Relaxed structures: In0.6875Ga0.3125As0.75P0.25/In0.3125Al0.6875As on InP(001)

Each layer is strained to the substrate's lattice, and an alloy is one quasirandom cell.

A superlattice of the two layers (Al15As42Ga6In27P6), relaxed in r2SCAN:
96
Lattice="8.3226 0 0 0 8.3226 0 0 0 34.838" pbc="T T T"
In 4.177 4.186 0.736
Ga 8.308 4.182 0.734
In 4.18 8.294 0.722
In 8.313 8.297 0.725
P 6.342 4.173 2.09
As 1.987 4.185 2.176
P 6.233 8.308 2.195
As 2.1 8.303 2.267
In 6.239 2.112 3.594
In 6.247 6.206 3.642
In 2.105 2.11 3.755
In 2.096 6.215 3.801
As 8.276 2.064 5.19
As 4.229 2.176 5.284
As 4.216 6.142 5.319
As 8.284 6.255 5.254
In 8.29 4.134 6.733
In 4.24 0.009 6.792
In 8.246 0.025 6.782
Ga 4.213 4.148 6.752
As 2.173 4.075 8.139
As 6.165 4.165 8.248
As 2.064 0.088 8.255
P 6.262 8.311 8.354
Ga 2.078 2.117 9.611
Ga 6.24 2.059 9.574
Ga 6.281 6.255 9.623
In 2.028 6.205 9.661
As 4.178 2.074 10.911
As 8.296 2.178 10.964
As 4.272 6.256 10.999
P 8.193 6.148 11.051
Ga 8.22 4.187 12.418
In 4.221 0.03 12.51
In 4.231 4.14 12.481
In 8.252 8.307 12.456
As 1.956 4.161 13.793
P 6.349 4.147 13.892
As 2.071 0.009 13.957
P 6.243 0.016 14.02
In 2.065 2.141 15.448
In 6.261 2.122 15.439
In 2.078 6.191 15.419
In 6.247 6.204 15.407
As 0.001 2.09 17.01
As 4.162 2.21 17.019
As 4.153 6.116 16.991
As 0.007 6.237 16.958
In 4.134 8.312 18.433
In 0.023 4.183 18.533
Al 4.141 4.177 18.493
In 0.029 8.304 18.513
As 6.134 4.257 19.922
As 2.189 4.162 20.024
As 6.221 8.232 19.984
As 2.104 0.003 20.094
Al 2.101 2.095 21.409
In 6.22 2.097 21.399
Al 2.103 6.23 21.399
Al 6.219 6.23 21.362
As 8.302 6.231 22.716
As 0.093 2.087 22.839
As 4.181 6.243 22.753
As 4.064 2.08 22.876
Al 4.165 4.193 24.135
Al 8.315 4.192 24.127
Al 4.164 8.29 24.139
Al 8.315 8.288 24.131
As 2.08 4.272 25.428
As 2.088 8.213 25.448
As 6.227 0 25.516
As 6.238 4.16 25.497
In 2.104 2.092 26.875
Al 6.219 2.092 26.881
Al 2.097 6.231 26.873
Al 6.218 6.23 26.871
As 0.007 6.242 28.146
As 8.223 2.075 28.266
As 4.146 6.155 28.255
As 4.26 2.166 28.372
In 0.007 4.198 29.758
Al 4.158 4.197 29.76
In 0.007 8.28 29.764
In 4.153 8.286 29.81
As 2.176 4.163 31.249
As 6.147 4.284 31.184
As 6.266 8.207 31.325
As 2.053 0.001 31.388
Al 2.073 2.122 32.672
In 6.253 2.126 32.658
Al 2.075 6.204 32.666
Al 6.248 6.2 32.688
As 0.002 6.127 34.048
As 4.16 6.234 33.971
As 4.067 2.084 34.062
As 0.093 2.19 34.135
